Relaxed crystal structures

Ba2Sc2Se5 (P-3m1), relaxed in r2SCAN:
{"group": "P-3m1", "cell": {"a": 4.205, "c": 17.43}, "sites": [["Ba", "2d", "1/3", "2/3", 0.1202], ["Sc", "2c", 0, 0, 0.3365], ["Se", "1a", 0, 0, 0], ["Se", "2d", "1/3", "2/3", 0.4014], ["Se", "2d", "1/3", "2/3", 0.7597]]}

Ba2Sc2Se5 (Cmcm), relaxed in r2SCAN:
{"group": "Cmcm", "cell": {"a": 4.079, "b": 14.448, "c": 17.453}, "sites": [["Ba", "4a", 0, 0, 0], ["Ba", "4c", 0, 0.5175, 0.25], ["Sc", "8f", 0, 0.267, 0.1117], ["Se", "4c", 0, 0.1902, 0.25], ["Se", "8f", 0, 0.8825, 0.1482], ["Se", "8f", 0, 0.6585, 0.0533]]}

Ba2Sc2Se5 (C2/m), relaxed in r2SCAN:
{"group": "C2/m", "cell": {"a": 12.89, "b": 4.119, "c": 9.527, "beta": 92.31}, "sites": [["Ba", "4i", 0.8943, 0, 0.3562], ["Sc", "4i", 0.6364, 0, 0.0987], ["Se", "2a", 0, 0, 0], ["Se", "4i", 0.5994, 0, 0.3662], ["Se", "4i", 0.2715, 0, 0.1508]]}

Ba2Sc2Se5 (Cmc21), relaxed in r2SCAN:
{"group": "Cmc2_1", "cell": {"a": 4.266, "b": 17.492, "c": 13.788}, "sites": [["Ba", "4a", 0, 0.8931, 0.295], ["Ba", "4a", 0, 0.1458, 0.1744], ["Sc", "4a", 0, 0.7881, -0.0394], ["Sc", "4a", 0, 0.4708, 0.0272], ["Se", "4a", 0, 0.2835, 0.8335], ["Se", "4a", 0, 0.3207, 0.0897], ["Se", "4a", 0, 0.6325, 0.9819], ["Se", "4a", 0, 0.9443, -0.0732], ["Se", "4a", 0, 0.5103, 0.2039]]}

Ba2ScInSe5 (Cmc21), relaxed in r2SCAN:
{"group": "Cmc2_1", "cell": {"a": 4.21, "b": 18.822, "c": 13.334}, "sites": [["Ba", "4a", 0, 0.881, 0.295], ["Ba", "4a", 0, 0.1344, 0.1667], ["Sc", "4a", 0, 0.7872, -0.0419], ["In", "4a", 0, 0.4436, 0.0387], ["Se", "4a", 0, 0.2905, 0.828], ["Se", "4a", 0, 0.309, 0.1011], ["Se", "4a", 0, 0.6501, 0.977], ["Se", "4a", 0, 0.9448, -0.0757], ["Se", "4a", 0, 0.5038, 0.2078]]}

Ba2Sc2Se5 (C2/m), relaxed in r2SCAN:
{"group": "C2/m", "cell": {"a": 17.818, "b": 4.125, "c": 9.111, "beta": 129.41}, "sites": [["Ba", "4i", 0.411, 0, 0.6338], ["Sc", "4i", 0.1814, 0, 0.0691], ["Se", "2a", 0, 0, 0], ["Se", "4i", 0.6343, 0, 0.8218], ["Se", "4i", 0.7483, 0, 0.3164]]}

Ba2Sc2Se5 (C2/c), relaxed in r2SCAN:
{"group": "C2/c", "cell": {"a": 11.306, "b": 7.691, "c": 12.834, "beta": 105.94}, "sites": [["Ba", "8f", 0.2951, 0.8365, 0.1842], ["Sc", "8f", 0.9098, 0.8217, 0.0566], ["Se", "4e", 0, 0.6586, 0.25], ["Se", "8f", 0.0457, 0.0996, 0.1269], ["Se", "8f", 0.7978, 0.5291, 0.9531]]}

Ba2Sc2Se5 (Pnna), relaxed in r2SCAN:
{"group": "Pnna", "cell": {"a": 7.633, "b": 12.949, "c": 10.51}, "sites": [["Ba", "8e", 0.6334, 0.1796, 0.4374], ["Sc", "8e", 0.4543, 0.9375, 0.1601], ["Se", "8e", 0.3723, 0.1248, 0.0613], ["Se", "4c", 0.25, 0, 0.3641], ["Se", "4c", 0.25, 0, 0.7431], ["Se", "4d", -0.0221, 0.25, 0.25]]}

Ba2Sc2Se5 (Pnma), relaxed in r2SCAN:
{"group": "Pnma", "cell": {"a": 7.595, "b": 5.363, "c": 25.94}, "sites": [["Ba", "4c", 1.0401, 0.75, 0.1965], ["Ba", "4c", 0.3937, 0.75, 0.0628], ["Sc", "4c", 0.4958, 0.25, 0.181], ["Sc", "4c", 0.9539, 0.25, 0.0531], ["Se", "4c", 0.5049, 0.75, 0.1793], ["Se", "4c", 0.9552, 0.75, 0.0448], ["Se", "4c", 0.7945, 0.25, 0.2348], ["Se", "4c", 0.6224, 0.25, 0.0725], ["Se", "4c", 0.1847, 0.25, 0.1242]]}

Ba2Sc2Se5 (Ima2), relaxed in r2SCAN:
{"group": "Ima2", "cell": {"a": 20.277, "b": 7.657, "c": 7.242}, "sites": [["Ba", "8c", 0.1033, 0.0278, 0.5], ["Sc", "4a", 0, 0, 0.0044], ["Sc", "4b", 0.25, 0.9201, 0.9451], ["Se", "8c", 0.9882, 0.2528, 0.2521], ["Se", "8c", 0.1381, 0.0534, 0.0179], ["Se", "4b", 0.25, 0.8877, 0.5882]]}

Sr2Sc2Se5 (Cmc21), relaxed in r2SCAN:
{"group": "Cmc2_1", "cell": {"a": 4.151, "b": 17.068, "c": 13.66}, "sites": [["Sr", "4a", 0, 0.9012, 0.295], ["Sr", "4a", 0, 0.1426, 0.1597], ["Sc", "4a", 0, 0.7815, -0.0621], ["Sc", "4a", 0, 0.4623, 0.015], ["Se", "4a", 0, 0.2748, 0.8027], ["Se", "4a", 0, 0.3108, 0.0674], ["Se", "4a", 0, 0.625, 0.97], ["Se", "4a", 0, 0.9389, -0.0931], ["Se", "4a", 0, 0.5064, 0.193]]}

Sr2Sc2Se5 (C2/c), relaxed in r2SCAN:
{"group": "C2/c", "cell": {"a": 11.284, "b": 7.382, "c": 12.68, "beta": 107.28}, "sites": [["Sr", "8f", 0.2995, 0.8396, 0.1819], ["Sc", "8f", 0.9111, 0.8186, 0.0572], ["Se", "4e", 0, 0.6396, 0.25], ["Se", "8f", 0.0619, 0.0905, 0.1337], ["Se", "8f", 0.7948, 0.5163, 0.9522]]}

Ba2Sc2Se5 (P-1), relaxed in r2SCAN:
{"group": "P-1", "cell": {"a": 7.52, "b": 10.819, "c": 13.118, "alpha": 79.74, "beta": 84.75, "gamma": 89.42}, "sites": [["Ba", "2i", 0.0813, 0.0964, 0.3178], ["Ba", "2i", 0.2149, 0.5416, 0.3724], ["Ba", "2i", 0.229, 0.4096, 0.0505], ["Ba", "2i", 0.2362, 0.8541, 0.0606], ["Sc", "2i", 0.2838, 0.5699, 0.7256], ["Sc", "2i", 0.3236, 0.2535, 0.7707], ["Sc", "2i", 0.4082, 0.9102, 0.7652], ["Sc", "2i", 0.4517, 0.8182, 0.4904], ["Se", "2i", 0.0398, 0.3926, 0.8257], ["Se", "2i", 0.1287, 0.6864, 0.5643], ["Se", "2i", 0.1484, 0.0448, 0.8412], ["Se", "2i", 0.1681, 0.7154, 0.8556], ["Se", "2i", 0.2839, 0.0096, 0.5612], ["Se", "2i", 0.3534, 0.3793, 0.5868], ["Se", "2i", 0.3757, 0.8719, 0.2924], ["Se", "2i", 0.3783, 0.133, 0.0881], ["Se", "2i", 0.4245, 0.2779, 0.3263], ["Se", "2i", 0.4826, 0.5907, 0.1512]]}

Sr2Sc2Se5 (P-1), relaxed in r2SCAN:
{"group": "P-1", "cell": {"a": 7.303, "b": 10.811, "c": 12.355, "alpha": 78.33, "beta": 87.73, "gamma": 88.34}, "sites": [["Sr", "2i", 0.0718, 0.1026, 0.3292], ["Sr", "2i", 0.2218, 0.5271, 0.3761], ["Sr", "2i", 0.2328, 0.4082, 0.0513], ["Sr", "2i", 0.2062, 0.8498, 0.0593], ["Sc", "2i", 0.29, 0.5594, 0.726], ["Sc", "2i", 0.3355, 0.2351, 0.8067], ["Sc", "2i", 0.4111, 0.898, 0.7794], ["Sc", "2i", 0.4534, 0.8183, 0.4839], ["Se", "2i", 0.0398, 0.3891, 0.8283], ["Se", "2i", 0.1257, 0.6867, 0.5493], ["Se", "2i", 0.1303, 0.0346, 0.8356], ["Se", "2i", 0.1605, 0.7071, 0.858], ["Se", "2i", 0.278, 0.0066, 0.5582], ["Se", "2i", 0.3683, 0.3714, 0.5982], ["Se", "2i", 0.3714, 0.897, 0.2734], ["Se", "2i", 0.3838, 0.1438, 0.0418], ["Se", "2i", 0.4077, 0.2785, 0.3144], ["Se", "2i", 0.4605, 0.5856, 0.1444]]}
